Relaxed crystal structures

Ru (P63/mmc), relaxed in PBE:
{"group": "P6_3/mmc", "cell": {"a": 2.722, "c": 4.291}, "sites": [["Ru", "2c", "1/3", "2/3", 0.25]]}

LaRu2 (Fd-3m), relaxed in PBE:
{"group": "Fd-3m", "origin": 2, "cell": {"a": 7.712}, "sites": [["La", "8a", 0.125, 0.125, 0.125], ["Ru", "16d", 0.5, 0.5, 0.5]]}

YRu2 (Fd-3m), relaxed in PBE:
{"group": "Fd-3m", "origin": 2, "cell": {"a": 7.546}, "sites": [["Y", "8a", 0.125, 0.125, 0.125], ["Ru", "16d", 0.5, 0.5, 0.5]]}

ThRu2 (Fd-3m), relaxed in PBE:
{"group": "Fd-3m", "origin": 2, "cell": {"a": 7.668}, "sites": [["Th", "8a", 0.125, 0.125, 0.125], ["Ru", "16d", 0.5, 0.5, 0.5]]}

LaRu2 (P63/mmc), relaxed in PBE:
{"group": "P6_3/mmc", "cell": {"a": 5.356, "c": 9.217}, "sites": [["La", "4f", "1/3", "2/3", 0.0684], ["Ru", "2a", 0, 0, 0], ["Ru", "6h", 0.8315, 0.663, 0.25]]}

AcRu2 (P63/mmc), relaxed in PBE:
{"group": "P6_3/mmc", "cell": {"a": 5.465, "c": 9.385}, "sites": [["Ac", "4f", "1/3", "2/3", 0.0682], ["Ru", "2a", 0, 0, 0], ["Ru", "6h", 0.8325, 0.665, 0.25]]}

LaYRu4 (P-3m1), relaxed in PBE:
{"group": "P-3m1", "cell": {"a": 5.3, "c": 9.114}, "sites": [["La", "2d", "1/3", "2/3", 0.0644], ["Y", "2d", "1/3", "2/3", 0.4309], ["Ru", "1a", 0, 0, 0], ["Ru", "1b", 0, 0, 0.5], ["Ru", "6i", 0.8306, 0.1694, 0.2588]]}

LaYReRu3 (P-3m1), relaxed in PBE:
{"group": "P-3m1", "cell": {"a": 5.614, "c": 8.212}, "sites": [["La", "2d", "1/3", "2/3", 0.0586], ["Y", "2d", "1/3", "2/3", 0.4366], ["Re", "1a", 0, 0, 0], ["Re", "1b", 0, 0, 0.5], ["Ru", "6i", 0.832, 0.168, 0.2557]]}

LaYRu3Ir (P-3m1), relaxed in PBE:
{"group": "P-3m1", "cell": {"a": 5.303, "c": 9.137}, "sites": [["La", "2d", "1/3", "2/3", 0.0682], ["Y", "2d", "1/3", "2/3", 0.4312], ["Ir", "1a", 0, 0, 0], ["Ir", "1b", 0, 0, 0.5], ["Ru", "6i", 0.8298, 0.1702, 0.2578]]}

LaYCoRu3 (P-3m1), no spin, relaxed in PBE:
{"group": "P-3m1", "cell": {"a": 5.274, "c": 8.9}, "sites": [["La", "2d", "1/3", "2/3", 0.0665], ["Y", "2d", "1/3", "2/3", 0.4318], ["Co", "1a", 0, 0, 0], ["Co", "1b", 0, 0, 0.5], ["Ru", "6i", 0.8321, 0.1679, 0.2591]]}

LaScRu4 (P-3m1), relaxed in PBE:
{"group": "P-3m1", "cell": {"a": 5.222, "c": 9.014}, "sites": [["La", "2d", "1/3", "2/3", 0.0667], ["Sc", "2d", "1/3", "2/3", 0.4339], ["Ru", "1a", 0, 0, 0], ["Ru", "1b", 0, 0, 0.5], ["Ru", "6i", 0.8297, 0.1703, 0.266]]}

LaThRu4 (P-3m1), relaxed in PBE:
{"group": "P-3m1", "cell": {"a": 5.354, "c": 9.159}, "sites": [["La", "2d", "1/3", "2/3", 0.0627], ["Th", "2d", "1/3", "2/3", 0.4243], ["Ru", "1a", 0, 0, 0], ["Ru", "1b", 0, 0, 0.5], ["Ru", "6i", 0.831, 0.169, 0.2544]]}

SrThRu4 (P-3m1), relaxed in PBE:
{"group": "P-3m1", "cell": {"a": 5.358, "c": 9.198}, "sites": [["Sr", "2d", "1/3", "2/3", 0.0578], ["Th", "2d", "1/3", "2/3", 0.4228], ["Ru", "1a", 0, 0, 0], ["Ru", "1b", 0, 0, 0.5], ["Ru", "6i", 0.8312, 0.1688, 0.2564]]}

LaRu3Si2 (P6/mmm), relaxed in PBE:
{"group": "P6/mmm", "cell": {"a": 5.703, "c": 3.592}, "sites": [["La", "1a", 0, 0, 0], ["Si", "2c", "1/3", "2/3", 0], ["Ru", "3g", 0.5, 0, 0.5]]}
